Relaxed surfaces of Cs2Cd6S7 (P-421m)

Miller indices refer to the conventional cell with roughly a = 13.9 Å, c = 4.2 Å. A slab's termination, or an adsorbate's site, needn't be the most stable one. Unless it was free, the lattice is the bulk crystal's, which may come from another functional.

A (100) slab (12 Cd, 4 Cs and 14 S atoms), relaxed in r2SCAN+rVV10:
30
Lattice="4.1634 0 0 0 13.9089 0 0 0 28.7141" pbc="T T F"
S 3.122 13.808 8.135
S 3.09 9.222 8.156
Cs 3.316 5.171 9.081
Cd 1.039 0.614 9.241
Cd 3.112 11.541 9.157
Cd 0.993 8.81 9.461
S 1.069 2.659 10.68
S 1.036 11.328 10.751
S 1.331 6.914 11.027
Cd 3.147 2.323 12.079
Cd 1.096 12.797 12.733
Cs 3.204 9.121 12.868
Cd 0.917 5.554 12.984
S 3.172 0.175 13.439
S 3.035 4.292 13.769
S 1.128 11.246 14.945
S 0.991 7.13 15.275
Cd 3.247 12.508 15.73
Cs 0.959 2.166 15.846
Cd 3.067 5.842 15.981
Cd 1.016 9.278 16.635
S 2.832 13.868 17.688
S 3.127 4.374 17.963
S 3.094 9.613 18.034
Cd 3.17 1.856 19.253
Cd 3.124 7.569 19.473
Cd 1.051 4.586 19.557
Cs 0.847 12.125 19.633
S 1.073 2.267 20.558
S 1.041 6.854 20.579

A (110) slab (48 Cd, 16 Cs and 56 S atoms), relaxed in r2SCAN+rVV10 with the first 76 atoms held:
120
Lattice="8.3268 0 0 0 19.6702 0 0 0 36.0502" pbc="T T F"
S 3.132 11.835 12.615
S 7.295 11.835 12.615
S 3.132 17.67 12.615
S 7.295 17.67 12.615
Cs 0.93 14.753 12.741
Cs 5.094 14.753 12.741
S 1.032 1.804 12.81
S 5.195 1.804 12.81
S 1.032 8.031 12.81
S 5.195 8.031 12.81
Cd 1.053 10.503 13.13
Cd 5.216 10.503 13.13
Cd 1.053 19.002 13.13
Cd 5.216 19.002 13.13
Cd 0.869 4.918 13.431
Cd 5.033 4.918 13.431
Cs 3.233 1.931 15.728
Cs 7.397 1.931 15.728
S 1.644 4.918 15.728
S 5.808 4.918 15.728
Cs 3.233 7.904 15.728
Cs 7.397 7.904 15.728
S 1.146 10.978 15.728
S 5.309 10.978 15.728
Cd 3.294 12.455 15.728
Cd 7.458 12.455 15.728
S 2.519 14.753 15.728
S 6.682 14.753 15.728
Cd 3.294 17.05 15.728
Cd 7.458 17.05 15.728
S 1.146 18.527 15.728
S 5.309 18.527 15.728
Cd 0.869 4.918 18.025
Cd 5.033 4.918 18.025
Cd 1.053 10.503 18.326
Cd 5.216 10.503 18.326
Cd 1.053 19.002 18.326
Cd 5.216 19.002 18.326
S 1.032 1.804 18.646
S 5.195 1.804 18.646
S 1.032 8.031 18.646
S 5.195 8.031 18.646
Cs 0.93 14.753 18.714
Cs 5.094 14.753 18.714
S 3.132 11.835 18.841
S 7.295 11.835 18.841
S 3.132 17.67 18.841
S 7.295 17.67 18.841
S 3.018 4.918 19.502
S 7.181 4.918 19.502
Cd 3.11 2.32 19.977
Cd 7.274 2.32 19.977
Cd 3.11 7.515 19.977
Cd 7.274 7.515 19.977
Cd 3.11 12.155 21.314
Cd 7.274 12.155 21.314
Cd 3.11 17.35 21.314
Cd 7.274 17.35 21.314
S 3.018 14.753 21.789
S 7.181 14.753 21.789
S 3.132 2 22.45
S 7.295 2 22.45
S 3.132 7.835 22.45
S 7.295 7.835 22.45
Cs 0.93 4.918 22.576
Cs 5.094 4.918 22.576
S 1.032 11.639 22.645
S 5.195 11.639 22.645
S 1.032 17.866 22.645
S 5.195 17.866 22.645
Cd 1.053 0.668 22.965
Cd 5.216 0.668 22.965
Cd 1.053 9.167 22.965
Cd 5.216 9.167 22.965
Cd 0.869 14.753 23.266
Cd 5.033 14.753 23.266
S 5.191 11.468 8.795
S 5.191 18.037 8.795
S 1.026 11.603 8.932
S 1.026 17.902 8.932
Cd 1.023 0.627 9.014
Cd 5.186 0.732 9.023
S 3.075 2.106 8.993
S 7.298 2.106 8.993
Cs 1.01 4.918 9.037
Cs 5.173 4.918 9.042
S 3.075 7.729 8.993
S 7.298 7.729 8.993
Cd 5.186 9.104 9.023
Cd 1.023 9.208 9.014
Cd 0.996 14.753 9.015
S 3.29 14.753 9.56
S 7.029 14.753 9.569
Cd 3.2 12.237 10.097
Cd 7.178 12.236 10.101
Cd 3.2 17.268 10.097
Cd 7.178 17.269 10.101
Cd 3.108 2.322 11.499
Cd 7.277 2.322 11.499
Cd 3.108 7.513 11.499
Cd 7.277 7.513 11.499
S 3.029 4.918 11.946
S 7.19 4.918 11.947
Cd 3.296 2.734 25.434
Cd 7.458 2.741 25.437
Cd 3.296 7.101 25.434
Cd 7.458 7.094 25.437
S 1.067 1.192 25.541
S 5.261 1.2 25.54
S 1.067 8.643 25.541
S 5.261 8.635 25.54
Cs 7.28 11.496 25.543
Cs 7.28 18.009 25.543
S 2.28 4.918 25.596
S 6.435 4.918 25.597
Cs 3.141 11.163 25.554
Cs 3.141 18.342 25.554
S 5.313 14.753 25.738
S 0.7 14.753 25.75
Cd 3.004 14.753 25.85

A (210) slab (48 Cd, 16 Cs and 56 S atoms), relaxed in r2SCAN+rVV10:
120
Lattice="8.3268 0 0 0 31.1013 0 0 0 28.8205" pbc="T T F"
S 1.049 25.554 7.923
S 3.109 17.467 8.875
S 7.236 17.469 8.874
Cs 1.026 3.508 9.035
Cs 5.189 3.528 9.029
Cd 1.009 18.751 9.105
Cs 7.338 27.848 9.124
Cs 3.083 27.852 9.123
Cd 5.171 18.785 9.189
S 3.129 6.359 9.285
S 7.296 6.359 9.284
S 1.03 21.166 9.555
S 5.193 21.199 9.754
Cd 1.036 24.185 9.815
Cd 1.051 7.583 9.941
Cd 5.215 7.586 9.926
Cd 3.102 11.342 10.051
Cd 7.268 11.34 10.053
S 1.059 30.714 10.086
S 5.222 30.666 10.079
S 1.02 10.069 10.28
S 5.183 10.072 10.257
Cd 5.195 23.711 10.8
S 3.005 13.635 10.89
S 7.173 13.635 10.888
Cd 3.163 0.669 11.029
Cd 7.291 0.668 11.027
Cd 3.072 16.321 11.054
Cd 7.24 16.32 11.052
Cd 3.005 21.06 11.085
Cd 7.381 21.06 11.085
S 3.075 3.032 11.642
S 7.237 3.031 11.641
S 2.92 23.711 11.622
S 7.471 23.713 11.615
Cd 3.165 5.487 11.81
Cd 7.324 5.487 11.809
S 5.205 26.87 11.833
S 1.042 27.052 11.903
Cd 0.855 13.504 12.39
Cd 5.02 13.506 12.383
Cd 5.212 29.325 12.364
Cd 1.049 29.46 12.437
S 0.995 16.272 12.539
S 5.159 16.276 12.537
S 1.081 6.737 12.612
S 5.245 6.755 12.594
Cd 3.076 25.998 12.9
Cd 7.334 25.996 12.898
S 3.104 19.914 13.283
S 7.282 19.916 13.284
Cs 3.209 9.526 13.418
Cs 7.379 9.524 13.421
S 3.169 30.424 13.449
S 7.252 30.424 13.448
Cd 1.03 18.562 13.685
Cd 5.194 18.577 13.657
Cs 1.017 2.313 14.249
Cs 5.183 2.306 14.274
S 1.683 12.442 14.414
S 5.847 12.439 14.406
Cs 1.02 22.575 14.547
Cs 5.181 22.568 14.571
Cd 5.193 6.319 15.136
Cd 1.031 6.304 15.164
Cs 3.215 15.357 15.399
Cs 7.373 15.355 15.403
S 3.089 25.558 15.372
S 7.333 25.558 15.371
S 3.119 4.965 15.537
S 7.267 4.967 15.537
Cd 3.171 29.986 15.922
Cd 7.239 29.985 15.92
S 1.081 18.126 16.227
S 5.244 18.144 16.208
S 0.996 8.605 16.284
S 5.158 8.609 16.281
Cd 0.856 11.375 16.437
Cd 5.018 11.377 16.43
Cd 5.213 26.522 16.384
Cd 1.049 26.657 16.457
S 5.206 28.93 16.918
Cd 3.16 19.394 17.011
Cd 7.329 19.394 17.01
S 1.042 29.112 16.988
S 3.308 1.168 17.206
S 7.084 1.17 17.198
S 3.074 21.85 17.18
S 7.238 21.849 17.179
Cd 3.217 3.821 17.736
Cd 7.168 3.821 17.735
Cd 3.076 8.561 17.768
Cd 7.235 8.56 17.767
Cd 3.128 24.213 17.793
Cd 7.326 24.212 17.791
S 3.009 11.246 17.932
S 7.168 11.246 17.93
Cd 1.031 1.17 18.021
S 5.184 14.812 18.54
S 1.019 14.809 18.563
S 1.058 25.316 18.741
S 5.223 25.268 18.735
Cd 3.104 13.541 18.768
Cd 7.265 13.539 18.77
Cd 1.051 17.295 18.895
Cd 5.215 17.298 18.88
Cd 5.199 0.696 19.005
S 1.029 3.682 19.066
S 5.193 3.715 19.266
S 3.133 18.522 19.536
S 7.293 18.522 19.535
Cd 1.008 6.096 19.631
Cd 5.173 6.13 19.715
Cs 3.175 28.135 19.696
Cs 7.247 28.13 19.697
Cs 1.026 21.353 19.791
Cs 5.189 21.373 19.786
S 3.073 7.412 19.946
S 7.272 7.414 19.945
S 5.212 30.428 20.898

A (101) slab (36 Cd, 12 Cs and 42 S atoms), relaxed in r2SCAN+rVV10 with the first 30 atoms held:
90
Lattice="13.9089 0 0 0 14.5187 0 0 0 27.6991" pbc="T T F"
Cd 11.796 0.967 12.179
Cd 9.067 8.233 12.202
Cs 2.112 7.294 12.355
S 9.623 14.021 12.52
Cs 4.843 0.098 12.567
S 7.093 6.769 12.618
S 13.771 14.034 12.635
S 11.24 6.822 12.721
Cd 5.33 4.193 13.219
Cd 8.122 11.966 13.232
Cd 12.741 4.714 13.255
S 0 9.773 13.271
Cd 1.624 11.551 13.548
S 11.219 2.816 13.801
S 9.644 10.081 13.818
S 2.69 2.551 13.881
S 4.265 9.816 13.898
Cd 8.579 1.081 14.151
S 6.954 2.859 14.428
Cd 5.787 7.918 14.444
Cd 1.168 0.666 14.467
Cd 12.285 8.439 14.48
S 4.286 5.81 14.978
S 0.138 5.863 15.081
Cs 11.797 12.534 15.132
S 6.816 13.117 15.064
S 2.669 13.13 15.179
Cs 9.066 5.338 15.344
Cd 2.113 4.399 15.497
Cd 4.842 11.665 15.521
Cs 2.323 6.091 8.392
S 9.47 12.901 8.42
S 6.738 5.691 8.48
Cs 4.686 13.43 8.555
Cd 11.84 13.579 8.627
S 11.279 5.602 8.71
S 0.112 12.608 8.717
Cd 9 6.479 8.775
S 0.116 8.453 9.314
Cd 6.004 3.555 9.538
Cd 8.468 10.937 9.6
S 2.667 1.388 9.703
S 11.271 1.381 9.71
Cd 12.321 3.596 9.704
S 4.162 8.71 9.759
S 9.589 8.756 9.77
S 6.705 1.337 10.039
Cd 1.178 10.464 10.02
Cd 8.835 0.148 10.108
Cd 12.22 7.269 10.42
Cd 1.167 14.131 10.432
Cd 5.705 6.965 10.479
S 4.274 4.68 11.033
S 0.188 4.581 11.1
S 6.75 11.885 11.088
Cs 11.729 11.207 11.248
S 2.687 11.983 11.24
Cd 2.18 3.034 11.423
Cs 8.976 3.941 11.515
Cd 4.769 10.369 11.453
Cd 11.723 2.263 16.246
Cs 2.022 8.691 16.184
Cd 9.135 9.598 16.276
S 9.641 0.649 16.459
Cs 4.775 1.425 16.451
S 13.704 0.747 16.611
S 7.142 8.051 16.6
S 11.228 7.952 16.666
Cd 12.66 5.667 17.22
Cd 5.265 5.363 17.279
Cd 8.121 13.02 17.267
Cd 1.881 12.484 17.591
Cd 8.132 2.168 17.679
S 13.659 11.295 17.66
S 2.635 3.876 17.929
S 11.117 3.922 17.941
Cd 5.367 9.036 17.995
S 9.621 11.244 17.996
S 4.317 11.251 17.989
Cd 1.514 1.695 18.099
Cd 12.958 9.077 18.161
S 7.071 4.179 18.385
Cd 2.045 6.153 18.924
S 7.067 0.024 18.982
S 4.325 7.03 18.989
Cd 4.885 13.572 19.072
Cs 11.64 13.721 19.144
S 13.692 6.941 19.219
Cs 9.277 6.541 19.307
S 2.515 14.249 19.279
